Relaxed point defects in CaGeO3 (Pnma)

Each is one defect in a periodic cell, named by the atoms that it adds and removes. Nearby atoms may have rearranged, and its site needn't be the most stable one. Unless it was free, the lattice is the bulk crystal's, which may come from another functional.

F in place of one O atom (Ca40FGe40O119, charge +1), relaxed in r2SCAN:
200
Lattice="5.2855 7.4486 -10.5217 5.2855 -7.4486 -10.5217 -10.5709 7.4486 -5.2608" pbc="T T T"
O 2.733 5.52 -24.091
Ca -0.219 5.57 -23.623
O 1.142 4 -22.552
O 1.144 7.198 -22.58
O 3.783 3.992 -22.176
O -1.5 7.184 -22.172
O 5.217 1.862 -21.396
Ca 8.115 1.861 -21.002
Ge 0.006 3.722 -21.046
Ge 5.282 3.72 -21.04
Ca 2.47 5.568 -21.045
Ge 0.002 7.445 -21.043
Ca -2.457 9.31 -21.012
O 0.071 5.589 -20.695
O 6.792 0.26 -19.918
O 1.51 3.466 -19.914
O 6.791 3.461 -19.916
O 1.51 7.705 -19.924
O 9.438 0.254 -19.538
O -1.126 3.467 -19.532
O 4.15 3.464 -19.531
O -1.132 7.717 -19.545
O -2.576 5.587 -18.76
O 2.702 5.585 -18.754
Ge 2.641 0.001 -18.402
Ge 7.923 -0.002 -18.413
Ca 0.185 1.862 -18.439
Ca 5.472 1.861 -18.446
Ge -2.637 3.723 -18.414
Ge 2.641 3.722 -18.4
Ca -0.179 5.583 -18.379
Ge 2.641 7.445 -18.404
Ge -2.641 7.453 -18.422
Ca 0.182 9.311 -18.448
Ge -2.642 11.168 -18.422
O -2.697 1.862 -18.064
O 7.883 1.862 -18.06
O -2.703 9.31 -18.066
O 2.58 1.862 -18.05
O 1.129 -0.26 -17.282
O 6.42 -0.26 -17.289
O -4.142 3.987 -17.272
O 1.13 3.983 -17.28
O 6.42 3.984 -17.287
O -4.152 7.189 -17.29
O 1.134 7.179 -17.285
O -4.152 11.432 -17.29
O 3.774 -0.263 -16.899
O -1.511 3.984 -16.893
O 3.775 3.987 -16.899
O -1.5 7.201 -16.915
O -0.074 1.862 -16.12
O 5.223 1.862 -16.136
O -0.036 9.31 -16.149
Ca -2.833 5.62 -15.876
Ca 2.456 -1.863 -15.815
Ca 7.742 -1.861 -15.814
Ge -0.005 -0.002 -15.775
Ge 5.285 -0.001 -15.78
Ca -2.462 1.861 -15.771
Ge -5.283 3.731 -15.775
Ge -0.005 3.726 -15.773
Ge 5.284 3.724 -15.778
Ca 2.456 5.587 -15.815
Ge -5.284 7.453 -15.778
Ge 0.003 7.454 -15.779
Ca -2.445 9.31 -15.765
Ge -5.284 11.166 -15.777
Ge -5.283 14.891 -15.776
Ca 2.83 1.861 -15.738
O 5.348 -1.862 -15.423
O -5.198 5.585 -15.406
O 0.049 5.584 -15.414
O 5.347 5.586 -15.422
O -5.199 13.036 -15.407
O 6.798 -3.985 -14.654
O 6.798 0.262 -14.663
O 6.797 3.461 -14.662
O -3.777 7.742 -14.661
O 1.514 7.706 -14.654
O -3.778 10.876 -14.66
O -3.759 0.291 -14.624
O 1.5 0.264 -14.649
O -3.76 3.431 -14.621
O 1.499 3.457 -14.648
O 4.151 0.26 -14.27
O 4.15 3.463 -14.27
O -1.127 7.745 -14.276
O -1.129 10.874 -14.277
O -1.158 0.288 -14.24
O -1.159 3.435 -14.24
O -2.553 5.65 -13.568
O 2.694 -1.863 -13.503
O 2.694 5.585 -13.502
Ge -2.645 -0.16 -13.182
Ca -5.14 1.862 -13.2
Ca 0.231 1.861 -13.199
Ca 5.472 1.861 -13.194
Ge -2.645 3.881 -13.18
Ge -2.64 7.481 -13.154
Ca -5.114 9.309 -13.189
Ca 0.21 9.31 -13.182
Ge -2.639 11.138 -13.154
Ge 2.654 -3.726 -13.149
Ca -0.141 -1.897 -13.113
Ca 5.101 -1.865 -13.114
Ge 2.649 -0.004 -13.145
Ge 2.649 3.726 -13.144
Ca -5.504 5.601 -13.1
Ca -0.142 5.62 -13.113
Ca 5.1 5.589 -13.114
Ge 2.654 7.449 -13.15
F -2.716 1.861 -12.766
O 2.592 1.861 -12.786
O -2.716 9.31 -12.761
O -4.14 3.974 -12.057
O 1.146 -3.475 -12.016
O 1.124 -0.261 -12.028
O 1.125 3.984 -12.028
O -4.144 7.172 -12.031
O 1.145 7.199 -12.017
O -1.545 -0.251 -11.658
O -1.544 3.974 -11.657
O -1.504 7.18 -11.653
O 3.785 -3.458 -11.641
O 3.776 -0.277 -11.637
O -6.785 3.99 -11.65
O 3.776 4.001 -11.637
O -6.797 7.185 -11.642
O 3.784 7.183 -11.64
O -6.795 11.436 -11.642
O 5.247 -5.586 -10.859
O -5.32 1.862 -10.892
O -0.092 1.862 -10.899
O 5.204 1.861 -10.89
O -5.342 9.31 -10.879
Ca 2.449 -1.867 -10.555
Ca 2.449 5.59 -10.555
Ge -0.003 0.001 -10.525
Ca 2.833 1.861 -10.475
Ge -5.283 3.727 -10.52
Ge -0.003 3.722 -10.526
Ca -2.815 5.604 -10.522
Ge -5.281 7.45 -10.524
Ge -0.004 7.451 -10.519
Ca -7.741 9.31 -10.481
Ca -2.456 9.31 -10.456
Ca -2.456 1.862 -10.434
O 0.043 -1.859 -10.172
O -5.214 5.583 -10.172
O 0.042 5.582 -10.172
O 1.5 0.269 -9.401
O -3.777 3.468 -9.4
O 1.5 3.453 -9.399
O -3.775 7.705 -9.394
O 4.152 -3.979 -9.017
O -1.143 0.265 -9.025
O 4.149 0.256 -9.01
O -6.418 3.455 -9.024
O -1.143 3.458 -9.025
O 4.149 3.466 -9.011
O -6.411 7.705 -9.01
O -1.135 7.707 -9.01
O 2.693 -1.861 -8.246
O -7.862 5.585 -8.238
O -2.583 5.586 -8.232
O 2.693 5.584 -8.246
Ge 2.636 -3.723 -7.89
Ca -0.185 -1.864 -7.852
Ge 2.635 0.003 -7.89
Ca 0.18 1.862 -7.921
Ge -2.644 3.727 -7.881
Ge 2.635 3.72 -7.889
Ca -5.466 5.588 -7.856
Ca -0.184 5.588 -7.853
Ge -7.924 7.449 -7.893
O -2.706 1.862 -7.541
O 2.58 1.862 -7.531
O 1.13 -0.263 -6.768
O -4.15 3.994 -6.762
O 1.132 3.987 -6.767
O -9.429 7.186 -6.753
O -1.509 -0.26 -6.381
O -6.785 3.971 -6.393
O -1.508 3.984 -6.382
O -6.798 7.189 -6.371
O -0.058 1.862 -5.612
Ca -8.119 5.552 -5.355
Ca 2.456 -1.863 -5.292
Ge 0.002 -0.001 -5.258
Ge -5.283 3.717 -5.256
Ge 0.003 3.724 -5.256
Ca -2.455 1.861 -5.223
O -5.237 5.588 -4.893
O 1.513 0.259 -4.134
O -3.773 3.464 -4.131
O -1.126 0.26 -3.747
O -1.126 3.464 -3.748
Ca 0.188 1.862 -2.661
O -2.686 1.861 -2.27
